Relaxed structures from a DFT study of the Al adatom on Al/Ru-terminated Os2Al3-type Ru2Al3(110)

They can include metastable forms and reference structures, such as a clean host or a free molecule. Learned potentials proposed many of the starting structures, and made any amorphous part.

The clean face (15 Al and 10 Ru atoms), relaxed in r2SCAN with the first 10 atoms held:
25
Lattice="4.3516 0 0 2.1758 7.143 0 0 0 24" pbc="T T F"
Al 0 0 6.5
Ru 2.176 1.512 6.5
Al 4.352 2.77 6.5
Al 2.176 4.373 6.5
Ru 4.352 5.631 6.5
Al 2.176 0 8.676
Ru 4.352 1.512 8.676
Al 2.176 2.77 8.676
Al 4.352 4.373 8.676
Ru 2.176 5.631 8.676
Ru 2.176 1.518 10.845
Al 4.352 2.774 10.841
Al 2.176 4.369 10.841
Ru 4.352 5.625 10.845
Al 0 0 10.856
Al 2.176 0 13.016
Ru 4.352 1.539 13.009
Al 2.176 2.779 13.03
Al 4.352 4.364 13.03
Ru 2.176 5.604 13.009
Al 0 0 15.092
Ru 2.176 1.493 15.153
Ru 4.352 5.65 15.153
Al 4.352 2.825 15.261
Al 2.176 4.318 15.261

A slab (75 Al and 50 Ru atoms), relaxed in r2SCAN with the first 50 atoms held:
125
Lattice="10.8791 -7.143 0 10.8791 7.143 0 0 0 24" pbc="T T F"
Ru 8.703 -5.631 6.5
Ru 13.055 -5.631 6.5
Al 10.879 -4.373 6.5
Al 4.352 -2.77 6.5
Al 8.703 -2.77 6.5
Al 13.055 -2.77 6.5
Al 17.407 -2.77 6.5
Ru 6.527 -1.512 6.5
Ru 10.879 -1.512 6.5
Ru 15.231 -1.512 6.5
Al 0 0 6.5
Al 4.352 0 6.5
Al 8.703 0 6.5
Al 13.055 0 6.5
Al 17.407 0 6.5
Ru 6.527 1.512 6.5
Ru 10.879 1.512 6.5
Ru 15.231 1.512 6.5
Al 4.352 2.77 6.5
Al 8.703 2.77 6.5
Al 13.055 2.77 6.5
Al 17.407 2.77 6.5
Al 10.879 4.373 6.5
Ru 8.703 5.631 6.5
Ru 13.055 5.631 6.5
Ru 10.879 -5.631 8.676
Al 8.703 -4.373 8.676
Al 13.055 -4.373 8.676
Al 6.527 -2.77 8.676
Al 10.879 -2.77 8.676
Al 15.231 -2.77 8.676
Ru 4.352 -1.512 8.676
Ru 8.703 -1.512 8.676
Ru 13.055 -1.512 8.676
Ru 17.407 -1.512 8.676
Al 2.176 0 8.676
Al 6.527 0 8.676
Al 10.879 0 8.676
Al 15.231 0 8.676
Al 19.582 0 8.676
Ru 4.352 1.512 8.676
Ru 8.703 1.512 8.676
Ru 13.055 1.512 8.676
Ru 17.407 1.512 8.676
Al 6.527 2.77 8.676
Al 10.879 2.77 8.676
Al 15.231 2.77 8.676
Al 8.703 4.373 8.676
Al 13.055 4.373 8.676
Ru 10.879 5.631 8.676
Ru 8.703 -5.627 10.845
Ru 13.055 -5.627 10.845
Al 10.879 -4.369 10.841
Al 4.352 -2.774 10.841
Al 8.703 -2.774 10.841
Al 13.055 -2.774 10.841
Al 17.407 -2.774 10.841
Ru 6.527 -1.517 10.845
Ru 10.879 -1.516 10.845
Ru 15.231 -1.517 10.845
Ru 6.527 1.517 10.845
Ru 10.879 1.517 10.845
Ru 15.231 1.517 10.845
Al 4.352 2.774 10.841
Al 8.703 2.774 10.841
Al 13.055 2.774 10.841
Al 17.407 2.774 10.841
Al 10.879 4.369 10.841
Ru 8.703 5.627 10.845
Ru 13.055 5.627 10.845
Al 0 0 10.857
Al 4.352 0 10.857
Al 8.703 0 10.857
Al 13.055 0 10.857
Al 17.407 0 10.857
Ru 10.879 -5.603 13.008
Al 8.703 -4.363 13.03
Al 13.055 -4.363 13.03
Al 6.527 -2.78 13.03
Al 10.879 -2.78 13.03
Al 15.231 -2.78 13.03
Ru 4.352 -1.54 13.008
Ru 8.703 -1.54 13.008
Ru 13.055 -1.54 13.008
Ru 17.407 -1.54 13.008
Al 2.176 0 13.014
Al 6.527 0 13.014
Al 10.879 0 13.014
Al 15.231 0 13.014
Al 19.582 0 13.014
Ru 4.352 1.54 13.008
Ru 8.703 1.54 13.008
Ru 13.055 1.54 13.008
Ru 17.407 1.54 13.008
Al 6.527 2.78 13.03
Al 10.879 2.78 13.03
Al 15.231 2.78 13.03
Al 8.703 4.363 13.03
Al 13.055 4.363 13.03
Ru 10.879 5.603 13.008
Al 0 0 15.089
Al 4.352 0 15.089
Al 8.703 0 15.089
Al 13.055 0 15.089
Al 17.407 0 15.089
Ru 8.703 -5.653 15.152
Ru 13.055 -5.653 15.152
Ru 6.528 -1.49 15.152
Ru 10.879 -1.49 15.152
Ru 15.231 -1.49 15.152
Ru 6.528 1.49 15.152
Ru 10.879 1.49 15.152
Ru 15.231 1.49 15.152
Ru 8.703 5.653 15.152
Ru 13.055 5.653 15.152
Al 10.879 -4.319 15.263
Al 4.352 -2.824 15.263
Al 8.703 -2.824 15.263
Al 13.055 -2.824 15.263
Al 17.407 -2.824 15.263
Al 4.352 2.824 15.263
Al 8.703 2.824 15.263
Al 13.055 2.824 15.263
Al 17.407 2.824 15.263
Al 10.879 4.319 15.263

A slab (76 Al and 50 Ru atoms), relaxed in r2SCAN with the first 50 atoms held:
126
Lattice="10.8791 -7.143 0 10.8791 7.143 0 0 0 24" pbc="T T F"
Ru 8.703 -5.631 6.5
Ru 13.055 -5.631 6.5
Al 10.879 -4.373 6.5
Al 4.352 -2.77 6.5
Al 8.703 -2.77 6.5
Al 13.055 -2.77 6.5
Al 17.407 -2.77 6.5
Ru 6.527 -1.512 6.5
Ru 10.879 -1.512 6.5
Ru 15.231 -1.512 6.5
Al 0 0 6.5
Al 4.352 0 6.5
Al 8.703 0 6.5
Al 13.055 0 6.5
Al 17.407 0 6.5
Ru 6.527 1.512 6.5
Ru 10.879 1.512 6.5
Ru 15.231 1.512 6.5
Al 4.352 2.77 6.5
Al 8.703 2.77 6.5
Al 13.055 2.77 6.5
Al 17.407 2.77 6.5
Al 10.879 4.373 6.5
Ru 8.703 5.631 6.5
Ru 13.055 5.631 6.5
Ru 10.879 -5.631 8.676
Al 8.703 -4.373 8.676
Al 13.055 -4.373 8.676
Al 6.527 -2.77 8.676
Al 10.879 -2.77 8.676
Al 15.231 -2.77 8.676
Ru 4.352 -1.512 8.676
Ru 8.703 -1.512 8.676
Ru 13.055 -1.512 8.676
Ru 17.407 -1.512 8.676
Al 2.176 0 8.676
Al 6.527 0 8.676
Al 10.879 0 8.676
Al 15.231 0 8.676
Al 19.582 0 8.676
Ru 4.352 1.512 8.676
Ru 8.703 1.512 8.676
Ru 13.055 1.512 8.676
Ru 17.407 1.512 8.676
Al 6.527 2.77 8.676
Al 10.879 2.77 8.676
Al 15.231 2.77 8.676
Al 8.703 4.373 8.676
Al 13.055 4.373 8.676
Ru 10.879 5.631 8.676
Ru 8.703 -5.626 10.846
Ru 13.056 -5.626 10.843
Al 10.877 -4.368 10.839
Al 4.355 -2.773 10.846
Al 8.7 -2.773 10.846
Al 13.057 -2.775 10.839
Al 17.407 -2.763 10.827
Ru 6.527 -1.506 10.845
Ru 10.878 -1.517 10.843
Ru 15.231 -1.517 10.846
Ru 6.527 1.506 10.845
Ru 10.878 1.517 10.843
Ru 15.231 1.517 10.846
Al 4.355 2.773 10.846
Al 8.7 2.773 10.846
Al 13.057 2.776 10.839
Al 17.407 2.763 10.827
Al 10.877 4.367 10.839
Ru 8.703 5.626 10.846
Ru 13.056 5.626 10.843
Al -0.002 0 10.857
Al 4.349 0 10.861
Al 8.706 0 10.861
Al 13.057 0 10.857
Al 17.407 0 10.858
Ru 10.875 -5.601 13.003
Al 8.706 -4.36 13.042
Al 13.054 -4.362 13.029
Al 6.527 -2.806 12.987
Al 10.88 -2.781 13.029
Al 15.228 -2.783 13.042
Ru 4.356 -1.541 13.023
Ru 8.698 -1.541 13.023
Ru 13.059 -1.542 13.004
Ru 17.407 -1.546 13.007
Al 2.165 0 13
Al 6.527 0 13.039
Al 10.89 0 13
Al 15.233 0 13.014
Al 19.58 0 13.015
Ru 4.356 1.541 13.023
Ru 8.698 1.541 13.023
Ru 13.059 1.542 13.004
Ru 17.407 1.546 13.007
Al 6.527 2.806 12.986
Al 10.88 2.781 13.029
Al 15.227 2.783 13.042
Al 8.706 4.36 13.042
Al 13.054 4.362 13.029
Ru 10.875 5.601 13.004
Ru 13.049 -5.674 15.134
Ru 10.885 -1.469 15.134
Al 4.365 0 15.092
Al 8.69 0 15.092
Al 13.075 0 15.08
Al 17.407 0 15.095
Al 21.737 0 15.08
Ru 10.885 1.469 15.134
Ru 13.049 5.674 15.134
Ru 8.699 -5.653 15.157
Ru 6.527 -1.565 15.168
Ru 15.234 -1.489 15.157
Ru 15.235 1.489 15.157
Ru 6.528 1.566 15.169
Ru 8.7 5.654 15.157
Al 10.885 -4.327 15.264
Al 4.327 -2.826 15.306
Al 8.728 -2.826 15.305
Al 13.05 -2.816 15.264
Al 17.407 -2.835 15.262
Al 4.327 2.826 15.306
Al 8.728 2.826 15.306
Al 13.049 2.816 15.264
Al 17.406 2.835 15.262
Al 10.885 4.327 15.264
Al 6.527 0 16.949

A slab (76 Al and 50 Ru atoms), relaxed in r2SCAN with the first 50 atoms held:
126
Lattice="10.8791 -7.143 0 10.8791 7.143 0 0 0 24" pbc="T T F"
Ru 8.703 -5.631 6.5
Ru 13.055 -5.631 6.5
Al 10.879 -4.373 6.5
Al 4.352 -2.77 6.5
Al 8.703 -2.77 6.5
Al 13.055 -2.77 6.5
Al 17.407 -2.77 6.5
Ru 6.527 -1.512 6.5
Ru 10.879 -1.512 6.5
Ru 15.231 -1.512 6.5
Al 0 0 6.5
Al 4.352 0 6.5
Al 8.703 0 6.5
Al 13.055 0 6.5
Al 17.407 0 6.5
Ru 6.527 1.512 6.5
Ru 10.879 1.512 6.5
Ru 15.231 1.512 6.5
Al 4.352 2.77 6.5
Al 8.703 2.77 6.5
Al 13.055 2.77 6.5
Al 17.407 2.77 6.5
Al 10.879 4.373 6.5
Ru 8.703 5.631 6.5
Ru 13.055 5.631 6.5
Ru 10.879 -5.631 8.676
Al 8.703 -4.373 8.676
Al 13.055 -4.373 8.676
Al 6.527 -2.77 8.676
Al 10.879 -2.77 8.676
Al 15.231 -2.77 8.676
Ru 4.352 -1.512 8.676
Ru 8.703 -1.512 8.676
Ru 13.055 -1.512 8.676
Ru 17.407 -1.512 8.676
Al 2.176 0 8.676
Al 6.527 0 8.676
Al 10.879 0 8.676
Al 15.231 0 8.676
Al 19.582 0 8.676
Ru 4.352 1.512 8.676
Ru 8.703 1.512 8.676
Ru 13.055 1.512 8.676
Ru 17.407 1.512 8.676
Al 6.527 2.77 8.676
Al 10.879 2.77 8.676
Al 15.231 2.77 8.676
Al 8.703 4.373 8.676
Al 13.055 4.373 8.676
Ru 10.879 5.631 8.676
Al 10.879 -4.374 10.829
Al 4.354 -2.771 10.843
Al 17.404 -2.771 10.843
Ru 6.526 -1.517 10.847
Ru 10.879 -1.498 10.823
Ru 15.232 -1.517 10.847
Al 0 -0.001 10.85
Ru 6.518 1.516 10.844
Ru 10.879 1.517 10.833
Ru 15.24 1.516 10.844
Al 4.346 2.776 10.849
Al 8.696 2.772 10.838
Al 13.062 2.772 10.838
Al 17.412 2.776 10.849
Al 10.879 4.355 10.809
Ru 8.704 5.625 10.847
Ru 13.054 5.625 10.847
Ru 8.708 -5.619 10.861
Ru 13.05 -5.619 10.861
Al 8.704 -2.776 10.852
Al 13.054 -2.776 10.852
Al 4.344 0.001 10.859
Al 8.696 0.002 10.857
Al 13.062 0.002 10.857
Al 17.414 0.001 10.859
Ru 10.879 -5.592 13.015
Al 6.531 -2.776 13.049
Al 15.227 -2.776 13.049
Al 10.879 -2.723 12.956
Ru 4.353 -1.537 13.013
Ru 8.694 -1.524 13.008
Ru 13.064 -1.525 13.008
Ru 17.405 -1.537 13.013
Al 2.177 -0.002 13.038
Al 6.518 0.003 13.008
Al 10.879 0.027 12.987
Al 15.24 0.003 13.008
Al 19.581 -0.002 13.038
Ru 4.329 1.541 13.03
Ru 8.693 1.546 13.003
Ru 13.065 1.546 13.003
Ru 17.429 1.541 13.03
Al 6.512 2.777 13.027
Al 10.879 2.783 13.004
Al 15.246 2.777 13.027
Al 8.688 4.348 13.03
Al 13.07 4.348 13.03
Ru 10.879 5.558 12.965
Al 8.71 -4.353 13.088
Al 13.047 -4.353 13.088
Al 10.879 7.012 14.92
Al 10.879 -4.123 15.119
Ru 10.879 -1.436 15.099
Al 4.291 0.011 15.11
Al 8.7 0.031 15.098
Al 13.058 0.031 15.098
Al 17.466 0.011 15.11
Ru 6.497 1.487 15.146
Ru 10.879 1.515 15.138
Ru 15.261 1.487 15.146
Ru 6.517 -1.45 15.157
Ru 15.241 -1.45 15.157
Ru 8.705 5.625 15.155
Ru 13.052 5.625 15.155
Ru 8.825 -5.644 15.283
Ru 12.932 -5.644 15.284
Al 4.375 -2.833 15.258
Al 17.382 -2.833 15.258
Al 8.682 -2.747 15.316
Al 13.076 -2.746 15.317
Al 4.299 2.808 15.3
Al 8.676 2.821 15.27
Al 13.082 2.821 15.271
Al 17.458 2.809 15.299
Al 10.879 4.267 15.255
Al 10.881 -5.851 16.953
